Computed properties of EuIr3B2 (P6/mmm)

EuIr3B2 was modelled from BaRh3B2 (P6/mmm; itself a constructed crystal) by replacing Rh by Ir, then replacing Ba by Eu.

How was it computed?
The geometry is from PBEsol (our DFT code, 420 eV cutoff) under symmetry constraints. Values from the hybrid HSE06 (our DFT code) and AM05+U (VASP; U = 6 eV on Eu f) follow a separate relaxation.

Computing times, on virtual CPUs of a shared AMD EPYC server
Method | k-points | One run
PBEsol (our DFT code) | 8×8×14 | 40 s on 1 CPU
AM05+U (VASP) | 8×8×14 | not given
r2SCAN (VASP) | 8×8×14 | not given
HSE06 (our DFT code) | 7×7×11 | 46 s on 8 CPUs
One run is the wall time to compute the 6-atom cell from scratch, at fixed geometry with those k-points, plus any analysis of its bands, orbitals and charges, which differs between methods.

PBEsol: Without U the 4f levels lie too near the Fermi level. HSE06: An open 4f shell can settle in one of several states, which need not be the lowest. AM05+U: An open 4f shell can settle in one of several states. HSE06 tends to make a metal's bands too wide and its moments too large, so a GGA is often nearer to measurement. Bulk EuIr3B2 was computed with parallel spins. At its relaxed geometry under PBEsol, the lower of two antiparallel starts ends within 15 meV per magnetic atom, so the true order is left open.

Where are the atoms?
The crystal is hexagonal, P6/mmm (No. 191), with a = 5.618 Å, c = 2.920 Å. Its sites are B 2c (1/3, 2/3, 0); Ir 3g (0, 1/2, 1/2); Eu 1a (0, 0, 0).

What does the calculation predict?
Property | Method and value
Formation energy (eV/atom) | PBEsol gives −0.604, HSE06 gives −0.675
Spin moment per atom (μB) | PBEsol gives 1.11, HSE06 gives 1.16, AM05+U gives 1.16
Volume per atom (Å³) | PBEsol gives 13.30, HSE06 gives 13.46, AM05+U gives 13.38
Bulk modulus (GPa) | PBEsol gives 251, HSE06 gives 246

It has no band gap in PBEsol, and the states at the Fermi level are mainly Eu f. It has none in HSE06 either.

What is known of its stability?
At 0 K, PBEsol finds no imaginary vibration at the zone centre.